Relaxed surfaces of PdZnGa10Ti4 (P4/mmm)

Miller indices refer to the conventional cell with roughly a = 7.9 Å, c = 3.9 Å. A slab's termination, or an adsorbate's site, needn't be the most stable one. Unless it was free, the lattice is the bulk crystal's, which may come from another functional.

A (221) slab (40 Ga, 4 Pd, 16 Ti and 4 Zn atoms), relaxed in RPBE:
64
Lattice="11.2725 0 0 5.4792 9.8512 0 0 0 21.7522" pbc="T T F"
Ga 2.954 0.108 7.124
Ga 5.828 0.116 7.107
Ga 1.53 2.529 7.124
Ga 2.935 5.037 7.107
Ga 11.299 5.013 7.148
Ga 9.873 7.438 7.148
Zn 0.152 0.09 7.162
Ga 8.653 0.119 7.177
Ga 4.31 7.505 7.177
Ga 7.21 2.636 7.26
Ga 5.808 5.02 7.26
Ti 4.313 2.536 7.439
Pd 8.603 5.059 7.407
Ti 12.744 7.494 7.495
Ti 10.048 2.516 7.611
Ti 7.083 7.558 7.611
Pd 5.784 3.401 9.612
Ga 12.822 5.878 9.639
Ga 11.369 8.348 9.639
Ti 1.556 0.915 9.744
Ga 10.039 0.884 9.696
Ga 4.444 1.004 9.704
Ga 3.038 3.396 9.704
Ga 8.521 3.423 9.658
Ga 11.487 3.423 9.652
Ga 7.133 5.783 9.658
Ga 5.653 8.344 9.696
Zn 14.176 8.337 9.654
Ga 8.575 8.374 9.652
Ti 10.008 5.886 9.804
Ti 7.282 0.9 9.872
Ti 4.326 5.926 9.872
Ti 12.837 4.302 11.88
Ti 10 9.128 11.88
Ti 15.59 9.168 11.948
Ga 5.809 1.807 12.049
Ga 4.402 4.198 12.049
Ti 7.291 4.288 12.008
Pd 3.063 1.801 12.14
Ga 8.633 1.779 12.1
Ga 11.598 1.779 12.094
Ga 10.08 4.318 12.056
Ga 5.751 6.68 12.1
Ga 8.673 6.71 12.056
Zn 11.422 6.717 12.098
Ga 14.229 6.706 12.113
Ga 12.777 9.176 12.113
Ga 7.193 9.271 12.094
Ti 10.071 2.686 14.142
Ti 7.243 7.496 14.142
Pd 0.244 0.143 14.345
Ti 4.534 2.666 14.313
Ti 12.854 7.559 14.257
Ga 3.039 0.183 14.493
Ga 1.637 2.567 14.493
Ga 5.912 0.166 14.645
Ga 8.82 0.19 14.605
Ga 7.316 2.674 14.629
Ga 3.019 5.086 14.645
Ga 5.893 5.094 14.629
Zn 8.694 5.113 14.59
Ga 11.466 5.084 14.575
Ga 10.016 7.549 14.575
Ga 4.453 7.616 14.605

A (221) slab with H added as an adsorbate (40 Ga, 1 H, 4 Pd, 16 Ti and 4 Zn atoms), relaxed in RPBE with the first 32 atoms held:
65
Lattice="11.2725 0 0 5.4792 9.8512 0 0 0 21.7522" pbc="T T F"
Zn 0.152 0.09 5.912
Ga 2.954 0.108 5.874
Ga 5.828 0.116 5.857
Ga 8.653 0.119 5.927
Ga 1.53 2.529 5.874
Ga 2.935 5.037 5.857
Ga 11.299 5.013 5.898
Ga 9.873 7.438 5.898
Ga 4.31 7.505 5.927
Ga 7.21 2.636 6.01
Ga 5.808 5.02 6.01
Ti 4.313 2.536 6.189
Pd 8.603 5.059 6.157
Ti 12.744 7.494 6.245
Ti 10.048 2.516 6.361
Ti 7.083 7.558 6.361
Ga 10.039 0.884 8.446
Pd 5.784 3.401 8.362
Ga 8.521 3.423 8.408
Ga 11.487 3.423 8.402
Ga 7.133 5.783 8.408
Ga 12.822 5.878 8.389
Ga 5.653 8.344 8.446
Ga 11.369 8.348 8.389
Zn 14.176 8.337 8.404
Ga 8.575 8.374 8.402
Ti 1.556 0.915 8.494
Ga 4.444 1.004 8.454
Ga 3.038 3.396 8.454
Ti 7.282 0.9 8.622
Ti 4.326 5.926 8.622
Ti 10.008 5.886 8.554
Ti 12.843 4.304 10.625
Ti 9.987 9.123 10.65
Ti 15.593 9.167 10.692
Ga 5.814 1.805 10.799
Ga 4.407 4.195 10.799
Ti 7.293 4.286 10.762
Ga 10.085 4.317 10.807
Ga 8.679 6.703 10.797
Zn 11.429 6.716 10.843
Ga 7.188 9.271 10.821
Pd 3.062 1.801 10.903
Ga 8.634 1.776 10.851
Ga 11.614 1.766 10.863
Ga 5.762 6.687 10.855
Ga 14.236 6.705 10.852
Ga 12.779 9.171 10.858
Ti 10.093 2.676 12.885
Ti 7.285 7.532 12.894
Ti 12.875 7.551 13
Ti 4.564 2.672 13.076
Pd 0.187 0.14 13.159
Ga 3.246 0.235 13.214
Ga 1.662 2.559 13.271
Zn 8.719 5.119 13.343
Ga 11.489 5.075 13.324
Ga 10.065 7.534 13.322
Ga 4.444 7.594 13.331
Ga 6.013 0.156 13.434
Ga 8.83 0.193 13.368
Ga 7.343 2.687 13.389
Ga 3.038 5.07 13.396
Ga 5.913 5.115 13.382
H 7.127 9.219 13.912

A (221) slab with H added as an adsorbate (40 Ga, 1 H, 4 Pd, 16 Ti and 4 Zn atoms), relaxed in RPBE with the first 32 atoms held:
65
Lattice="11.2725 0 0 5.4792 9.8512 0 0 0 21.7522" pbc="T T F"
Zn 0.152 0.09 5.912
Ga 2.954 0.108 5.874
Ga 5.828 0.116 5.857
Ga 8.653 0.119 5.927
Ga 1.53 2.529 5.874
Ga 2.935 5.037 5.857
Ga 11.299 5.013 5.898
Ga 9.873 7.438 5.898
Ga 4.31 7.505 5.927
Ga 7.21 2.636 6.01
Ga 5.808 5.02 6.01
Ti 4.313 2.536 6.189
Pd 8.603 5.059 6.157
Ti 12.744 7.494 6.245
Ti 10.048 2.516 6.361
Ti 7.083 7.558 6.361
Ga 10.039 0.884 8.446
Pd 5.784 3.401 8.362
Ga 8.521 3.423 8.408
Ga 11.487 3.423 8.402
Ga 7.133 5.783 8.408
Ga 12.822 5.878 8.389
Ga 5.653 8.344 8.446
Ga 11.369 8.348 8.389
Zn 14.176 8.337 8.404
Ga 8.575 8.374 8.402
Ti 1.556 0.915 8.494
Ga 4.444 1.004 8.454
Ga 3.038 3.396 8.454
Ti 7.282 0.9 8.622
Ti 4.326 5.926 8.622
Ti 10.008 5.886 8.554
Ti 12.856 4.308 10.621
Ti 9.998 9.121 10.631
Ti 15.6 9.164 10.699
Ga 5.793 1.808 10.765
Ga 8.654 1.781 10.847
Ga 4.412 4.203 10.798
Ti 7.301 4.28 10.772
Ga 10.087 4.331 10.835
Ga 5.757 6.679 10.844
Ga 8.668 6.719 10.779
Zn 11.433 6.722 10.839
Ga 7.192 9.283 10.845
Pd 3.06 1.806 10.892
Ga 11.594 1.797 10.86
Ga 14.238 6.713 10.856
Ga 12.782 9.187 10.868
Ti 7.252 7.496 12.88
Ti 10.02 2.72 12.956
Ti 12.874 7.563 13.003
Pd 0.222 0.177 13.094
Ti 4.528 2.657 13.051
Ga 1.621 2.572 13.242
Ga 3.022 0.18 13.251
Ga 7.236 2.567 13.295
Ga 11.548 5.105 13.291
Zn 8.709 5.213 13.317
Ga 10.037 7.548 13.319
Ga 5.884 0.119 13.393
Ga 8.817 0.178 13.372
Ga 3.059 5.097 13.39
Ga 5.919 5.091 13.379
Ga 4.479 7.622 13.359
H 8.869 3.629 14.157

A (221) slab with H added as an adsorbate (40 Ga, 1 H, 4 Pd, 16 Ti and 4 Zn atoms), relaxed in RPBE with the first 32 atoms held:
65
Lattice="11.2725 0 0 5.4792 9.8512 0 0 0 21.7522" pbc="T T F"
Zn 0.152 0.09 5.912
Ga 2.954 0.108 5.874
Ga 5.828 0.116 5.857
Ga 8.653 0.119 5.927
Ga 1.53 2.529 5.874
Ga 2.935 5.037 5.857
Ga 11.299 5.013 5.898
Ga 9.873 7.438 5.898
Ga 4.31 7.505 5.927
Ga 7.21 2.636 6.01
Ga 5.808 5.02 6.01
Ti 4.313 2.536 6.189
Pd 8.603 5.059 6.157
Ti 12.744 7.494 6.245
Ti 10.048 2.516 6.361
Ti 7.083 7.558 6.361
Ga 10.039 0.884 8.446
Pd 5.784 3.401 8.362
Ga 8.521 3.423 8.408
Ga 11.487 3.423 8.402
Ga 7.133 5.783 8.408
Ga 12.822 5.878 8.389
Ga 5.653 8.344 8.446
Ga 11.369 8.348 8.389
Zn 14.176 8.337 8.404
Ga 8.575 8.374 8.402
Ti 1.556 0.915 8.494
Ga 4.444 1.004 8.454
Ga 3.038 3.396 8.454
Ti 7.282 0.9 8.622
Ti 4.326 5.926 8.622
Ti 10.008 5.886 8.554
Ti 9.997 9.133 10.627
Ti 12.851 4.303 10.659
Ti 15.589 9.172 10.694
Ga 5.785 1.816 10.793
Ga 11.566 1.774 10.799
Ga 4.407 4.2 10.795
Ti 7.292 4.283 10.762
Ga 10.085 4.325 10.811
Ga 8.678 6.71 10.8
Zn 11.425 6.722 10.848
Ga 14.22 6.743 10.815
Ga 7.193 9.279 10.848
Pd 3.036 1.82 10.942
Ga 8.621 1.782 10.855
Ga 5.75 6.679 10.858
Ga 12.773 9.187 10.861
Ti 10.084 2.694 12.889
Ti 7.265 7.496 12.888
Ti 12.874 7.576 12.999
Pd 0.259 0.136 13.107
Ti 4.53 2.696 13.102
Ga 3.07 0.14 13.243
Ga 1.565 2.457 13.222
Zn 8.72 5.122 13.345
Ga 11.501 5.072 13.32
Ga 3.088 5.248 13.299
Ga 10.043 7.544 13.325
Ga 5.92 0.187 13.392
Ga 8.836 0.209 13.372
Ga 7.336 2.681 13.39
Ga 5.933 5.115 13.393
Ga 4.506 7.661 13.373
H 3.001 3.336 14.07
